Relaxed crystal structures

BaO2 (I4/mmm), relaxed in rev-vdW-DF2:
{"group": "I4/mmm", "cell": {"a": 3.802, "c": 6.843}, "sites": [["Ba", "2a", 0, 0, 0], ["O", "4e", 0, 0, 0.3908]]}

BaC2 (I4/mmm), relaxed in rev-vdW-DF2:
{"group": "I4/mmm", "cell": {"a": 4.341, "c": 7.208}, "sites": [["Ba", "2a", 0, 0, 0], ["C", "4e", 0, 0, 0.4125]]}

LaC2 (I4/mmm), relaxed in rev-vdW-DF2:
{"group": "I4/mmm", "cell": {"a": 3.919, "c": 6.563}, "sites": [["La", "2a", 0, 0, 0], ["C", "4e", 0, 0, 0.4014]]}

LaI2 (I4/mmm), relaxed in rev-vdW-DF2:
{"group": "I4/mmm", "cell": {"a": 3.918, "c": 13.917}, "sites": [["La", "2a", 0, 0, 0], ["I", "4e", 0, 0, 0.3641]]}

LaBr2 (I4/mmm), relaxed in rev-vdW-DF2:
{"group": "I4/mmm", "cell": {"a": 3.709, "c": 12.661}, "sites": [["La", "2a", 0, 0, 0], ["Br", "4e", 0, 0, 0.3628]]}

YI2 (I4/mmm), relaxed in rev-vdW-DF2:
{"group": "I4/mmm", "cell": {"a": 3.759, "c": 13.949}, "sites": [["Y", "2a", 0, 0, 0], ["I", "4e", 0, 0, 0.3681]]}

PrBr2 (I4/mmm), relaxed in rev-vdW-DF2:
{"group": "I4/mmm", "cell": {"a": 3.656, "c": 12.807}, "sites": [["Pr", "2a", 0, 0, 0], ["Br", "4e", 0, 0, 0.3641]]}

AcI2 (I4/mmm), relaxed in rev-vdW-DF2:
{"group": "I4/mmm", "cell": {"a": 4.032, "c": 14.03}, "sites": [["Ac", "2a", 0, 0, 0], ["I", "4e", 0, 0, 0.3612]]}

LaC2 (Immm), relaxed in rev-vdW-DF2:
{"group": "Immm", "cell": {"a": 3.849, "b": 6.752, "c": 11.178}, "sites": [["La", "2a", 0, 0, 0], ["La", "4j", 0.5, 0, 0.3009], ["C", "4h", 0, 0.2279, 0.5], ["C", "8l", 0, 0.2535, 0.3815]]}
